Relaxed point defects in W3AlB3 (Cmcm)

Each is one defect in a periodic cell, named by the atoms that it adds and removes. Nearby atoms may have rearranged, and its site needn't be the most stable one. Unless it was free, the lattice is the bulk crystal's, which may come from another functional.

One Al vacancy (Al17B54W54), relaxed in r2SCAN:
125
Lattice="0 0 9.316 -9.5134 0 0 23.7836 -15.4311 0" pbc="T T T"
B 14.27 -14.905 0.776
B 17.443 -14.91 0.776
B 20.611 -14.91 0.776
W 11.091 -12.444 0.776
W 14.27 -12.443 0.776
W 17.449 -12.444 0.776
B 9.513 -10.659 0.776
B 12.68 -10.73 0.776
B 15.86 -10.73 0.776
Al 6.359 -8.439 0.776
Al 12.668 -8.439 0.776
W 3.161 -5.462 0.776
W 6.352 -5.462 0.776
W 0 -5.339 0.776
B -1.598 -3.674 0.776
B 1.598 -3.674 0.776
B 4.757 -3.717 0.776
W -4.757 -1.224 0.776
W -1.589 -1.216 0.776
W 1.589 -1.216 0.776
Al 1.43 -7.086 2.179
Al 8.084 -7.086 2.179
W 12.684 -14.207 2.331
W 15.856 -14.207 2.331
W 19.027 -14.21 2.333
B 9.513 -11.711 2.318
B 12.678 -11.717 2.33
B 15.863 -11.717 2.33
W 7.933 -9.986 2.326
W 11.094 -9.986 2.326
W 14.27 -9.962 2.327
Al 4.757 -7.016 2.309
B -1.59 -4.706 2.333
B 1.59 -4.706 2.333
B 4.757 -4.721 2.327
W -3.175 -2.993 2.334
W 0 -2.967 2.346
W 3.175 -2.993 2.334
B -6.34 -0.523 2.331
B -3.173 -0.523 2.331
B 0 -0.516 2.332
Al 6.385 -8.392 3.838
Al 12.642 -8.392 3.838
B 14.27 -14.908 3.883
B 17.442 -14.91 3.884
B 20.612 -14.91 3.884
W 11.1 -12.443 3.886
W 14.27 -12.43 3.882
W 17.441 -12.443 3.886
B 9.513 -10.727 3.878
B 12.681 -10.709 3.88
B 15.86 -10.709 3.88
Al 9.513 -8.437 3.871
W 0 -5.472 3.869
W 3.16 -5.494 3.868
W 6.354 -5.494 3.868
B -1.586 -3.725 3.882
B 1.586 -3.725 3.882
B 4.757 -3.744 3.885
W -4.757 -1.227 3.888
W -1.59 -1.224 3.887
W 1.59 -1.224 3.887
W 12.685 -14.201 5.434
W 15.856 -14.201 5.434
W 19.027 -14.205 5.434
B 9.513 -11.712 5.434
B 12.687 -11.701 5.434
B 15.854 -11.701 5.434
W 7.927 -9.955 5.434
W 11.1 -9.955 5.434
W 14.27 -9.937 5.434
Al 4.757 -7.051 5.434
Al 1.569 -7.019 5.434
Al 7.945 -7.019 5.434
B -1.582 -4.725 5.434
B 1.582 -4.725 5.434
B 4.757 -4.741 5.434
W -3.174 -3.007 5.434
W 0 -2.993 5.434
W 3.174 -3.007 5.434
B -6.34 -0.523 5.434
B -3.173 -0.523 5.434
B 0 -0.519 5.434
B 14.27 -14.908 6.986
B 17.442 -14.91 6.985
B 20.612 -14.91 6.985
W 11.1 -12.443 6.983
W 14.27 -12.43 6.987
W 17.441 -12.443 6.983
B 9.513 -10.727 6.99
B 12.681 -10.709 6.989
B 15.86 -10.709 6.989
Al 6.385 -8.392 7.031
Al 9.513 -8.437 6.998
Al 12.642 -8.392 7.031
W 0 -5.472 6.999
W 3.16 -5.494 7
W 6.354 -5.494 7
B -1.586 -3.725 6.987
B 1.586 -3.725 6.987
B 4.757 -3.744 6.984
W -4.757 -1.227 6.981
W -1.59 -1.224 6.982
W 1.59 -1.224 6.982
W 12.684 -14.207 8.537
W 15.856 -14.207 8.537
W 19.027 -14.21 8.536
B 12.678 -11.717 8.539
B 15.863 -11.717 8.539
W 7.933 -9.986 8.542
W 11.094 -9.986 8.542
W 14.27 -9.962 8.542
B -1.59 -4.706 8.536
B 1.59 -4.706 8.536
B 4.757 -4.721 8.541
W -3.175 -2.993 8.534
W 0 -2.967 8.523
W 3.175 -2.993 8.534
B -6.34 -0.523 8.538
B -3.173 -0.523 8.538
B 0 -0.516 8.537
B 9.513 -11.711 8.55
Al 4.757 -7.016 8.559
Al 1.43 -7.086 8.689
Al 8.084 -7.086 8.689
